Relaxed structures from a DFT study of the gas-phase oxidative addition Co(CO)3 + SiH2Cl2 → Co(SiH2Cl)Cl(CO)3

They can include metastable forms and fragments. Learned potentials proposed many of the starting structures.

A free molecule (3 C, 2 Cl, 1 Co, 2 H, 3 O and 1 Si atoms, doublet), relaxed in ωB97X-D3(BJ):
12
pbc="F F F"
Co -0.466 0.217 -0.481
C -1.318 0.953 -2.006
O -1.833 1.391 -2.911
C 0.79 -0.899 -1.268
O 1.538 -1.6 -1.749
C 0.593 1.638 0.067
O 1.221 2.514 0.415
Cl -2.275 -0.474 0.571
Si 0.1 -0.777 1.49
H -0.188 -2.222 1.515
H -0.356 -0.022 2.671
Cl 2.195 -0.72 1.687

The reactants' complex (3 C, 2 Cl, 1 Co, 2 H, 3 O and 1 Si atoms, doublet), relaxed in ωB97X-D3(BJ):
12
pbc="F F F"
Co 0.25 -0.171 -0.631
C 1.512 -0.59 -1.925
O 2.313 -0.841 -2.687
C 0.846 -1.267 0.766
O 1.203 -1.894 1.64
C -1.344 -1.005 -1.017
O -2.336 -1.51 -1.235
Cl -2.207 0.417 1.808
Si -0.595 1.306 0.839
H -1.164 2.546 0.27
H 0.883 1.162 -0.229
Cl 0.64 1.847 2.401
